Relaxed structures from a DFT study of B on Mg's site next to a vacancy of Mg in MgO (Fm-3m)

They can include metastable forms and reference structures, such as a clean host or a free molecule. Learned potentials proposed many of the starting structures, and made any amorphous part.

A periodic cell (1 B, 78 Mg and 80 O atoms, charge -1), relaxed in DD-r2SCAN (33.3% exact exchange):
159
Lattice="4.1658 8.3316 -8.3316 8.3316 8.3316 4.1658 8.3316 -8.3316 4.1658" pbc="T T T"
Mg 4.169 8.275 -8.285
O 6.393 6.259 -6.252
Mg 6.203 8.286 -6.257
Mg 8.339 10.417 -6.236
B 3.554 5.637 -5.759
O 4.042 6.125 -4.489
Mg 6.27 6.241 -4.251
O 10.425 12.507 -4.305
O 8.331 2.076 -4.164
Mg 10.429 2.074 -4.167
O 6.223 4.168 -4.165
Mg 8.339 4.164 -4.172
O 10.414 4.165 -4.166
Mg 12.494 4.163 -4.165
O 8.348 6.243 -4.159
Mg 10.416 6.25 -4.166
O 12.503 6.25 -4.162
O 6.219 8.306 -4.176
Mg 8.34 8.342 -4.171
O 10.425 8.32 -4.176
Mg 12.487 8.342 -4.159
O 8.332 10.415 -4.161
Mg 12.432 12.574 -4.162
Mg 4.129 4.071 -4.077
Mg 10.417 10.491 -4.104
O 12.495 10.453 -4.133
O 8.379 -0.05 -2.079
Mg 10.5 0.008 -2.083
O 12.508 0.145 -2.087
O 2.09 2.072 -2.068
Mg 4.154 2.057 -2.064
O 6.253 2.073 -2.091
Mg 8.343 2.071 -2.089
O 10.403 2.099 -2.084
Mg 12.512 2.116 -2.093
O 14.598 2.099 -2.08
O 4.177 4.18 -2.063
Mg 6.253 4.164 -2.088
O 8.322 4.166 -2.093
Mg 10.412 4.169 -2.087
O 12.498 4.177 -2.086
Mg 14.599 4.165 -2.067
O 6.196 6.242 -2.133
O 10.416 6.242 -2.086
Mg 12.501 6.247 -2.077
Mg 16.681 6.241 -2.064
Mg 8.322 6.252 -2.1
O 14.592 6.254 -2.072
Mg 6.244 8.336 -2.108
O 8.31 8.315 -2.095
Mg 10.401 8.312 -2.086
O 12.513 8.313 -2.08
Mg 14.577 8.338 -2.073
O 16.656 8.34 -2.074
O 10.424 10.287 -2.078
Mg 12.419 10.387 -2.082
Mg 16.66 10.421 -2.081
Mg 8.391 10.476 -2.089
O 14.532 10.459 -2.073
Mg 14.588 12.581 -2.08
O 12.466 12.797 -2.024
Mg 12.488 0.026 -0.084
Mg 10.397 10.464 -0.056
Mg 6.246 -2.095 -0.008
O 8.337 -2.085 -0.012
O 2.086 0 -0.002
Mg 4.159 -0.01 0.009
O 6.261 -0.005 -0.009
Mg 8.336 0 -0.01
O 10.419 -0.025 0.001
Mg 2.076 2.066 0.014
O 4.171 2.081 -0.004
Mg 6.251 2.075 -0.002
O 8.336 2.073 -0.015
Mg 10.413 2.091 -0.003
O 12.487 2.101 0.01
Mg 14.587 2.092 -0.002
Mg 4.165 4.154 0.019
O 6.248 4.167 -0.02
Mg 8.334 4.164 -0.011
O 10.413 4.168 -0.01
Mg 12.495 4.171 0.002
O 14.567 4.172 -0.008
O 8.32 6.249 -0.03
O 12.499 6.248 -0.002
Mg 14.585 6.237 0.007
O 16.704 6.246 0.033
Mg 18.823 6.185 0.003
Mg 6.249 6.257 -0.004
Mg 10.413 6.251 -0.002
Mg 8.333 8.345 -0.019
O 10.414 8.319 0.005
Mg 12.485 8.323 0.002
O 14.589 8.331 0.003
Mg 16.689 8.312 0.013
O 18.753 8.31 0.017
O 12.497 10.415 -0.01
Mg 14.584 10.411 -0.009
Mg 10.322 -2.119 0.09
Mg 16.739 4.167 0.062
O 10.426 -4.155 0.151
O 12.483 -0.043 2.039
O 8.344 4.158 2.038
O 6.239 6.266 2.041
Mg 8.335 6.258 2.05
O 4.178 -4.18 2.089
Mg 6.258 -4.176 2.072
O 8.32 -4.159 2.095
Mg 10.394 -4.188 2.123
Mg 4.199 -2.069 2.071
O 6.261 -2.081 2.078
Mg 8.315 -2.089 2.1
O 10.429 -2.068 2.106
O 4.185 0.016 2.084
Mg 6.252 0.018 2.089
O 8.34 0.002 2.085
Mg 10.412 0.013 2.088
O 6.259 2.076 2.064
Mg 8.321 2.101 2.09
O 10.408 2.082 2.086
Mg 12.489 2.081 2.076
O 14.554 2.065 2.076
Mg 6.251 4.166 2.056
Mg 10.4 4.18 2.09
O 12.481 4.164 2.088
Mg 14.556 4.153 2.081
O 16.534 4.174 2.088
O 10.424 6.249 2.063
Mg 16.637 6.169 2.081
O 19.047 6.217 2.142
Mg 12.483 6.252 2.09
O 14.565 6.259 2.079
O 8.327 8.346 2.057
Mg 10.401 8.329 2.081
O 12.5 8.335 2.08
Mg 14.585 8.317 2.081
Mg 12.486 -2.088 2.173
O 8.337 6.256 4.025
O 14.565 0.001 4.147
Mg 16.716 4.148 4.108
O 8.331 -6.233 4.153
O 10.416 -4.16 4.174
Mg 10.408 -2.077 4.191
O 12.491 -2.076 4.179
O 10.412 0.012 4.174
Mg 12.494 0.011 4.177
Mg 10.393 2.11 4.182
O 12.481 2.078 4.165
Mg 14.584 2.087 4.153
O 16.66 2.085 4.16
O 10.389 4.172 4.186
Mg 12.488 4.175 4.171
O 14.564 4.162 4.176
O 12.511 6.249 4.154
Mg 10.356 6.253 4.215
O 12.494 -4.161 6.237
O 14.576 2.073 6.248
Mg 16.669 2.077 6.247
Mg 14.593 -0.007 6.252

A periodic cell (1 B, 78 Mg and 80 O atoms, charge +1), relaxed in r2SCAN:
159
Lattice="4.2038 8.4076 -8.4076 8.4076 8.4076 4.2038 8.4076 -8.4076 4.2038" pbc="T T T"
O 8.42 4.201 -6.298
O 6.31 6.291 -6.302
Mg 6.244 8.314 -6.326
Mg 4.191 6.349 -6.242
O 6.528 8.508 -4.277
O 8.424 2.109 -4.184
Mg 10.515 2.091 -4.195
Mg 4.192 4.186 -4.212
O 6.321 4.182 -4.2
Mg 8.411 4.198 -4.189
O 10.538 4.183 -4.175
O 4.216 6.176 -4.205
Mg 6.246 6.286 -4.216
O 8.422 6.278 -4.198
Mg 10.536 6.27 -4.196
O 12.62 6.284 -4.188
Mg 8.503 8.303 -4.204
O 10.515 8.417 -4.2
O 8.054 10.419 -4.213
Mg 10.607 10.508 -4.206
O 10.464 12.572 -4.206
O 12.628 0.008 -2.227
Mg 12.618 2.011 -2.203
Mg 6.302 0.02 -2.091
O 8.397 0.021 -2.102
O 2.09 2.099 -2.141
Mg 4.202 2.107 -2.12
O 6.286 2.108 -2.093
Mg 8.383 2.095 -2.102
O 4.189 4.183 -2.084
Mg 6.283 4.204 -2.104
O 8.419 4.19 -2.082
Mg 10.538 4.179 -2.071
O 16.788 4.166 -2.076
O 6.308 6.31 -2.125
Mg 8.409 6.285 -2.101
O 10.527 6.287 -2.095
Mg 12.627 6.334 -2.099
O 14.709 6.343 -2.117
Mg 16.813 6.317 -2.091
Mg 6.242 8.347 -2.143
O 8.402 8.403 -2.112
Mg 10.517 8.398 -2.097
O 12.605 8.421 -2.109
Mg 14.717 8.425 -2.107
O 16.822 8.42 -2.094
Mg 8.43 10.496 -2.116
O 10.479 10.501 -2.149
Mg 12.621 10.514 -2.103
O 14.718 10.514 -2.099
Mg 16.808 10.516 -2.074
Mg 10.506 12.626 -2.105
O 12.605 12.59 -2.126
Mg 14.707 12.607 -2.097
Mg 10.577 -0.009 -2.031
O 10.568 2.093 -2.041
O 12.651 4.111 -2.024
Mg 14.718 4.241 -2.004
O 14.668 1.975 -1.663
B 15.046 1.55 -0.284
Mg 2.11 2.092 -0.132
Mg 6.305 -2.103 0.002
O 8.392 -2.114 -0.003
Mg 10.576 -2.038 -0.003
O 2.112 0.018 -0.005
Mg 4.2 -0.01 0.006
O 6.289 0.01 0.011
Mg 8.374 -0.024 0.002
O 10.382 0.031 0.007
Mg 10.328 2.04 0.004
O 4.158 2.097 0.033
Mg 6.282 2.107 0.003
O 8.344 2.119 0.012
O 10.581 4.137 0.01
Mg 4.185 4.214 0.004
O 6.285 4.202 0.01
Mg 8.38 4.204 0.005
Mg 16.739 4.252 0.006
Mg 12.712 4.356 0.031
O 14.731 4.47 0.004
Mg 6.287 6.302 -0.001
O 8.411 6.288 -0.005
Mg 10.509 6.312 -0.002
O 16.844 6.35 0.004
Mg 18.919 6.316 0.013
O 12.591 6.365 0.004
Mg 14.738 6.416 0.004
Mg 8.391 8.399 -0.016
O 10.492 8.418 -0.013
Mg 12.603 8.433 -0.003
O 14.712 8.444 0.001
Mg 16.842 8.425 0.018
O 18.926 8.423 -0.004
Mg 10.497 10.514 -0.02
O 12.597 10.508 -0.014
Mg 14.713 10.517 0.002
O 10.485 12.589 -0.018
O 14.029 2.141 0.684
Mg 12.603 -2.05 2.036
Mg 10.574 -0.015 2.041
O 14.679 2.102 2.036
Mg 14.718 4.29 2.047
Mg 6.316 -4.198 2.118
O 8.412 -4.211 2.101
Mg 10.514 -4.187 2.07
Mg 4.207 -2.119 2.102
O 6.31 -2.114 2.11
Mg 8.423 -2.102 2.091
O 10.512 -2.107 2.107
O 4.217 -0.009 2.092
Mg 6.312 -0.016 2.096
O 8.392 0.001 2.116
Mg 4.223 2.083 2.089
O 6.274 2.097 2.142
Mg 8.397 2.089 2.108
O 10.546 2.098 2.056
Mg 6.288 4.207 2.114
O 8.409 4.187 2.097
Mg 10.525 4.194 2.091
O 12.631 4.165 2.079
O 16.794 4.181 2.077
O 6.303 6.298 2.102
Mg 8.403 6.292 2.097
O 10.514 6.297 2.092
Mg 12.611 6.34 2.114
Mg 16.828 6.338 2.11
O 18.917 6.307 2.103
O 14.705 6.354 2.127
O 8.41 8.406 2.089
Mg 10.505 8.398 2.079
O 12.599 8.425 2.105
O 12.631 0.021 2.231
Mg 12.558 2.031 2.222
O 8.456 -6.301 4.195
Mg 8.432 -4.212 4.21
Mg 10.523 -2.096 4.206
O 12.61 -2.118 4.224
Mg 8.436 -0.013 4.192
O 10.506 0.012 4.207
Mg 12.607 -0.022 4.235
O 14.723 0.019 4.203
O 8.43 2.102 4.191
Mg 10.507 2.095 4.222
O 12.625 2.116 4.237
O 16.761 2.099 4.159
Mg 8.416 4.215 4.208
O 10.522 4.192 4.191
Mg 12.618 4.207 4.21
O 14.709 4.18 4.181
Mg 16.814 4.217 4.187
O 8.408 6.285 4.186
Mg 10.501 6.287 4.197
O 12.606 6.296 4.201
Mg 8.401 8.378 4.174
O 10.504 -4.254 4.259
Mg 14.693 2.102 4.324
Mg 14.714 -0.012 6.32
O 14.724 2.106 6.336
Mg 16.815 2.104 6.292

A periodic cell (1 B, 78 Mg and 80 O atoms, charge -1), relaxed in r2SCAN:
159
Lattice="4.2038 8.4076 -8.4076 8.4076 8.4076 4.2038 8.4076 -8.4076 4.2038" pbc="T T T"
Mg 4.207 8.35 -8.359
O 6.453 6.316 -6.309
Mg 6.259 8.361 -6.314
Mg 8.415 10.511 -6.293
B 3.585 5.687 -5.813
O 4.08 6.182 -4.531
Mg 6.326 6.298 -4.291
O 10.52 12.621 -4.345
O 8.407 2.095 -4.202
Mg 10.524 2.093 -4.205
O 6.28 4.206 -4.203
Mg 8.416 4.203 -4.21
O 10.509 4.204 -4.204
Mg 12.608 4.201 -4.203
O 8.424 6.3 -4.197
Mg 10.511 6.307 -4.204
O 12.617 6.307 -4.2
O 6.275 8.381 -4.215
Mg 8.417 8.418 -4.209
O 10.52 8.396 -4.215
Mg 12.601 8.417 -4.197
O 8.409 10.51 -4.198
O 12.609 10.549 -4.17
Mg 12.545 12.69 -4.2
Mg 4.165 4.109 -4.114
Mg 10.512 10.587 -4.141
O 6.252 6.3 -2.153
O 8.456 -0.051 -2.099
Mg 10.596 0.008 -2.101
O 12.622 0.148 -2.106
O 2.109 2.09 -2.087
Mg 4.192 2.076 -2.083
O 6.31 2.092 -2.11
Mg 8.419 2.09 -2.108
O 10.498 2.119 -2.103
Mg 12.627 2.136 -2.113
O 14.732 2.118 -2.098
O 4.215 4.219 -2.082
Mg 6.31 4.202 -2.107
O 8.398 4.205 -2.112
Mg 10.507 4.207 -2.106
O 12.612 4.215 -2.106
Mg 14.733 4.203 -2.086
Mg 8.398 6.309 -2.119
O 10.511 6.299 -2.104
Mg 12.615 6.303 -2.096
O 14.726 6.31 -2.091
Mg 16.834 6.298 -2.083
Mg 6.301 8.412 -2.127
O 8.385 8.39 -2.114
Mg 10.496 8.388 -2.105
O 12.628 8.388 -2.098
Mg 14.71 8.414 -2.091
O 16.808 8.416 -2.093
O 10.519 10.381 -2.097
Mg 12.533 10.479 -2.101
Mg 16.813 10.516 -2.1
Mg 8.468 10.573 -2.108
O 14.664 10.555 -2.092
Mg 14.721 12.697 -2.099
O 12.579 12.916 -2.044
Mg 12.601 0.026 -0.086
Mg 10.492 10.56 -0.057
Mg 6.302 -2.114 -0.008
O 8.414 -2.105 -0.013
O 2.105 -0.001 -0.002
Mg 4.197 -0.011 0.01
O 6.318 -0.006 -0.009
Mg 8.412 0 -0.011
O 10.514 -0.025 0.001
Mg 2.094 2.085 0.014
O 4.209 2.1 -0.004
Mg 6.308 2.093 -0.002
O 8.412 2.092 -0.015
Mg 10.508 2.111 -0.003
O 12.6 2.12 0.01
Mg 14.72 2.112 -0.002
Mg 4.203 4.192 0.019
O 6.305 4.205 -0.02
Mg 8.41 4.202 -0.012
O 10.508 4.207 -0.011
Mg 12.609 4.209 0.002
O 14.7 4.21 -0.008
Mg 18.995 6.241 0.004
Mg 6.306 6.315 -0.003
O 8.396 6.307 -0.03
Mg 10.508 6.308 -0.002
O 12.613 6.305 -0.002
Mg 14.718 6.294 0.007
O 16.857 6.303 0.034
Mg 8.409 8.422 -0.019
O 10.509 8.394 0.005
Mg 12.599 8.399 0.002
O 14.722 8.407 0.003
Mg 16.842 8.387 0.014
O 18.924 8.385 0.018
O 12.611 10.511 -0.011
Mg 14.716 10.507 -0.009
Mg 10.418 -2.139 0.091
Mg 16.893 4.205 0.064
O 10.52 -4.194 0.153
O 4.217 -4.218 2.108
Mg 6.315 -4.214 2.091
O 8.396 -4.197 2.114
Mg 10.489 -4.227 2.143
Mg 4.238 -2.087 2.09
O 6.318 -2.1 2.097
Mg 8.391 -2.109 2.119
O 10.524 -2.087 2.125
O 4.224 0.017 2.103
Mg 6.31 0.018 2.109
O 8.417 0.002 2.104
Mg 10.507 0.013 2.107
O 12.597 -0.044 2.058
O 6.316 2.094 2.082
Mg 8.397 2.12 2.109
O 10.503 2.101 2.106
Mg 12.602 2.1 2.095
O 14.686 2.084 2.094
Mg 6.309 4.204 2.075
O 8.421 4.195 2.056
Mg 10.494 4.219 2.109
O 12.594 4.202 2.108
Mg 14.689 4.191 2.1
O 16.685 4.213 2.107
Mg 16.787 6.225 2.1
O 6.296 6.323 2.059
Mg 8.411 6.315 2.068
O 10.52 6.306 2.082
Mg 12.597 6.309 2.11
O 14.697 6.316 2.098
O 8.403 8.422 2.076
Mg 10.495 8.405 2.1
O 12.614 8.411 2.099
Mg 14.717 8.393 2.1
Mg 12.6 -2.107 2.195
O 19.223 6.274 2.159
Mg 16.869 4.186 4.145
O 8.413 6.313 4.06
O 8.407 -6.289 4.19
O 10.511 -4.198 4.212
Mg 10.503 -2.096 4.23
O 12.605 -2.095 4.218
O 10.507 0.012 4.213
Mg 12.608 0.011 4.216
O 14.698 0.001 4.185
Mg 10.487 2.13 4.221
O 12.594 2.097 4.203
Mg 14.717 2.106 4.19
O 16.812 2.105 4.197
O 10.483 4.211 4.225
Mg 12.602 4.213 4.209
O 14.697 4.199 4.214
O 12.626 6.306 4.191
Mg 10.449 6.31 4.254
O 12.608 -4.199 6.294
Mg 14.726 -0.007 6.309
O 14.709 2.091 6.305
Mg 16.821 2.095 6.304

The perfect supercell (80 Mg and 80 O atoms), relaxed in HSEsol:
160
Lattice="4.1752 8.3503 -8.3503 8.3503 8.3503 4.1752 8.3503 -8.3503 4.1752" pbc="T T T"
Mg 4.175 6.263 -6.262
O 6.262 6.263 -6.262
Mg 6.262 8.35 -6.262
O 8.35 2.088 -4.175
Mg 10.437 2.088 -4.175
O 2.087 4.175 -4.175
Mg 4.175 4.175 -4.175
O 6.262 4.175 -4.175
Mg 8.35 4.175 -4.175
O 10.437 4.175 -4.175
O 4.175 6.263 -4.175
Mg 6.262 6.263 -4.175
O 8.35 6.263 -4.175
Mg 10.437 6.263 -4.175
O 6.262 8.35 -4.175
Mg 8.35 8.35 -4.175
O 10.437 8.35 -4.175
O 8.35 10.438 -4.175
Mg 10.437 10.438 -4.175
O 10.437 12.526 -4.175
Mg 6.262 0 -2.087
O 8.35 0 -2.087
Mg 10.437 0 -2.087
O 12.525 0 -2.087
O 2.087 2.088 -2.087
Mg 4.175 2.088 -2.087
O 6.262 2.088 -2.087
Mg 8.35 2.088 -2.087
O 10.437 2.088 -2.087
Mg 12.525 2.088 -2.087
O 14.612 2.088 -2.087
O 4.175 4.175 -2.087
Mg 6.262 4.175 -2.087
O 8.35 4.175 -2.087
Mg 10.437 4.175 -2.087
O 12.525 4.175 -2.087
Mg 14.612 4.175 -2.087
O 6.262 6.263 -2.087
Mg 8.35 6.263 -2.087
O 10.437 6.263 -2.087
Mg 12.525 6.263 -2.087
O 14.612 6.263 -2.087
Mg 6.262 8.35 -2.087
O 8.35 8.35 -2.087
Mg 10.437 8.35 -2.087
O 12.525 8.35 -2.087
Mg 14.612 8.35 -2.087
Mg 8.35 10.438 -2.087
O 10.437 10.438 -2.087
Mg 12.525 10.438 -2.087
O 14.612 10.438 -2.087
Mg 10.437 12.526 -2.087
O 12.525 12.526 -2.087
Mg 14.612 12.526 -2.087
Mg 6.262 -2.088 0.001
O 8.35 -2.088 0.001
Mg 10.437 -2.088 0.001
Mg -0.001 0 0.001
O 2.087 0 0.001
Mg 4.175 0 0.001
O 6.262 0 0.001
Mg 8.35 0 0.001
O 10.437 0 0.001
Mg 12.525 0 0.001
Mg 2.087 2.088 0.001
O 4.175 2.088 0.001
Mg 6.262 2.088 0.001
O 8.35 2.088 0.001
Mg 10.437 2.088 0.001
O 12.525 2.088 0.001
Mg 14.612 2.088 0.001
Mg 4.175 4.175 0.001
O 6.262 4.175 0.001
Mg 8.35 4.175 0.001
O 10.437 4.175 0.001
Mg 12.525 4.175 0.001
O 14.612 4.175 0.001
Mg 16.7 4.175 0.001
Mg 6.262 6.263 0.001
O 8.35 6.263 0.001
Mg 10.437 6.263 0.001
O 12.525 6.263 0.001
Mg 14.612 6.263 0.001
O 16.7 6.263 0.001
Mg 18.788 6.263 0.001
Mg 8.35 8.35 0.001
O 10.437 8.35 0.001
Mg 12.525 8.35 0.001
O 14.612 8.35 0.001
Mg 16.7 8.35 0.001
O 18.788 8.35 0.001
Mg 10.437 10.438 0.001
O 12.525 10.438 0.001
Mg 14.612 10.438 0.001
O 4.175 -4.175 2.088
Mg 6.262 -4.175 2.088
O 8.35 -4.175 2.088
Mg 10.437 -4.175 2.088
Mg 4.175 -2.088 2.088
O 6.262 -2.088 2.088
Mg 8.35 -2.088 2.088
O 10.437 -2.088 2.088
Mg 12.525 -2.088 2.088
O 4.175 0 2.088
Mg 6.262 0 2.088
O 8.35 0 2.088
Mg 10.437 0 2.088
O 12.525 0 2.088
Mg 4.175 2.088 2.088
O 6.262 2.088 2.088
Mg 8.35 2.088 2.088
O 10.437 2.088 2.088
Mg 12.525 2.088 2.088
O 14.612 2.088 2.088
O 4.175 4.175 2.088
Mg 6.262 4.175 2.088
O 8.35 4.175 2.088
Mg 10.437 4.175 2.088
O 12.525 4.175 2.088
Mg 14.612 4.175 2.088
O 16.7 4.175 2.088
O 6.262 6.263 2.088
Mg 8.35 6.263 2.088
O 10.437 6.263 2.088
Mg 12.525 6.263 2.088
O 14.612 6.263 2.088
Mg 16.7 6.263 2.088
O 18.788 6.263 2.088
O 8.35 8.35 2.088
Mg 10.437 8.35 2.088
O 12.525 8.35 2.088
O 8.35 -6.263 4.176
Mg 8.35 -4.175 4.176
O 10.437 -4.175 4.176
O 8.35 -2.088 4.176
Mg 10.437 -2.088 4.176
O 12.525 -2.088 4.176
Mg 8.35 0 4.176
O 10.437 0 4.176
Mg 12.525 0 4.176
O 14.612 0 4.176
O 8.35 2.088 4.176
Mg 10.437 2.088 4.176
O 12.525 2.088 4.176
Mg 14.612 2.088 4.176
O 16.7 2.088 4.176
Mg 8.35 4.175 4.176
O 10.437 4.175 4.176
Mg 12.525 4.175 4.176
O 14.612 4.175 4.176
Mg 16.7 4.175 4.176
O 8.35 6.263 4.176
Mg 10.437 6.263 4.176
O 12.525 6.263 4.176
Mg 12.525 -2.088 6.263
O 12.525 0 6.263
Mg 14.612 0 6.263
Mg 12.525 2.088 6.263
O 14.612 2.088 6.263
Mg 16.7 2.088 6.263

A periodic cell (1 B, 78 Mg and 80 O atoms, charge +1), relaxed in HSEsol:
159
Lattice="4.1752 8.3503 -8.3503 8.3503 8.3503 4.1752 8.3503 -8.3503 4.1752" pbc="T T T"
O 8.363 4.172 -6.255
O 6.267 6.248 -6.26
Mg 6.203 8.259 -6.283
Mg 4.163 6.306 -6.201
O 8.366 2.095 -4.155
Mg 10.444 2.077 -4.166
Mg 4.163 4.158 -4.183
O 6.278 4.154 -4.172
Mg 8.354 4.169 -4.161
O 4.188 6.135 -4.176
Mg 6.205 6.244 -4.187
O 8.364 6.236 -4.17
Mg 10.464 6.228 -4.167
O 12.533 6.241 -4.16
Mg 8.445 8.248 -4.176
O 10.444 8.36 -4.171
O 6.482 8.452 -4.247
O 7.999 10.349 -4.184
Mg 10.532 10.436 -4.177
O 10.392 12.486 -4.177
O 10.466 4.154 -4.147
O 12.542 0.008 -2.212
Mg 12.533 1.997 -2.188
Mg 6.259 0.02 -2.077
O 8.341 0.021 -2.088
O 2.076 2.085 -2.127
Mg 4.173 2.093 -2.105
O 6.243 2.094 -2.079
Mg 8.326 2.081 -2.088
O 16.674 4.138 -2.063
O 4.16 4.156 -2.07
Mg 6.241 4.175 -2.09
O 8.362 4.161 -2.067
Mg 10.465 4.151 -2.058
Mg 8.352 6.242 -2.087
O 10.455 6.244 -2.08
O 6.266 6.267 -2.11
Mg 12.541 6.289 -2.085
O 14.609 6.299 -2.102
Mg 16.698 6.273 -2.076
Mg 6.202 8.289 -2.129
O 8.344 8.347 -2.098
Mg 10.446 8.34 -2.082
O 12.519 8.363 -2.094
Mg 14.617 8.367 -2.092
O 16.708 8.362 -2.079
Mg 8.373 10.425 -2.101
O 10.408 10.429 -2.134
Mg 12.534 10.442 -2.089
O 14.617 10.442 -2.085
Mg 16.694 10.444 -2.06
Mg 10.435 12.54 -2.09
O 12.519 12.505 -2.111
Mg 14.607 12.521 -2.082
Mg 10.503 -0.009 -2.019
O 10.496 2.079 -2.027
O 12.564 4.082 -2.011
Mg 14.618 4.21 -1.992
O 14.569 1.965 -1.652
B 14.943 1.545 -0.281
Mg 2.095 2.078 -0.129
Mg 6.262 -2.088 0.003
O 8.335 -2.1 -0.003
Mg 10.504 -2.024 -0.003
O 2.098 0.018 -0.005
Mg 4.171 -0.01 0.006
O 6.246 0.01 0.011
Mg 8.317 -0.024 0.002
O 10.312 0.031 0.007
Mg 10.256 2.026 0.004
O 4.13 2.083 0.032
Mg 6.238 2.093 0.003
O 8.285 2.105 0.012
O 10.511 4.107 0.011
Mg 4.157 4.186 0.004
O 6.242 4.174 0.01
Mg 8.323 4.176 0.005
Mg 16.626 4.222 0.006
Mg 12.625 4.325 0.031
O 14.63 4.436 0.005
O 8.354 6.246 -0.005
Mg 6.245 6.26 -0.002
Mg 10.437 6.268 -0.002
O 12.505 6.322 0.004
O 16.728 6.305 0.004
Mg 18.79 6.272 0.013
Mg 14.638 6.372 0.004
Mg 8.335 8.342 -0.016
O 10.421 8.36 -0.013
Mg 12.517 8.376 -0.003
O 14.612 8.387 0.001
Mg 16.727 8.367 0.017
O 18.796 8.365 -0.004
Mg 10.425 10.443 -0.02
O 12.511 10.437 -0.013
Mg 14.613 10.445 0.002
O 10.413 12.504 -0.018
O 13.945 2.127 0.695
Mg 12.517 -2.037 2.024
Mg 10.499 -0.016 2.028
O 10.471 2.084 2.043
O 14.577 2.09 2.002
Mg 14.619 4.263 2.035
Mg 6.273 -4.17 2.103
O 8.355 -4.183 2.087
Mg 10.443 -4.159 2.057
Mg 4.178 -2.104 2.088
O 6.267 -2.1 2.096
Mg 8.366 -2.088 2.077
O 10.44 -2.093 2.094
O 4.187 -0.008 2.078
Mg 6.269 -0.016 2.081
O 8.335 0.001 2.102
Mg 4.193 2.068 2.074
O 6.231 2.083 2.127
Mg 8.34 2.075 2.094
O 12.545 4.134 2.065
Mg 6.246 4.178 2.099
O 8.351 4.159 2.083
Mg 10.451 4.166 2.078
O 16.681 4.153 2.064
Mg 8.346 6.249 2.082
O 6.26 6.255 2.088
O 10.443 6.254 2.078
Mg 12.525 6.296 2.099
O 14.605 6.31 2.113
Mg 16.714 6.294 2.095
O 18.788 6.263 2.089
O 8.353 8.349 2.074
Mg 10.434 8.341 2.065
O 12.513 8.367 2.091
O 12.545 0.023 2.215
Mg 12.468 2.018 2.21
O 16.647 2.085 4.131
Mg 8.344 8.321 4.145
O 8.398 -6.258 4.166
Mg 8.373 -4.183 4.181
O 10.432 -4.225 4.231
Mg 10.452 -2.083 4.177
O 12.525 -2.103 4.194
Mg 8.377 -0.013 4.164
O 10.434 0.011 4.178
Mg 12.522 -0.022 4.206
O 14.623 0.02 4.172
O 8.371 2.088 4.163
Mg 10.435 2.081 4.193
O 12.539 2.102 4.209
Mg 8.358 4.186 4.179
O 10.451 4.163 4.163
Mg 12.531 4.178 4.182
O 14.609 4.151 4.152
Mg 16.7 4.188 4.159
O 8.351 6.242 4.157
Mg 10.429 6.245 4.168
O 12.52 6.253 4.172
Mg 14.594 2.088 4.292
Mg 16.7 2.089 6.248
Mg 14.613 -0.012 6.276
O 14.623 2.092 6.292
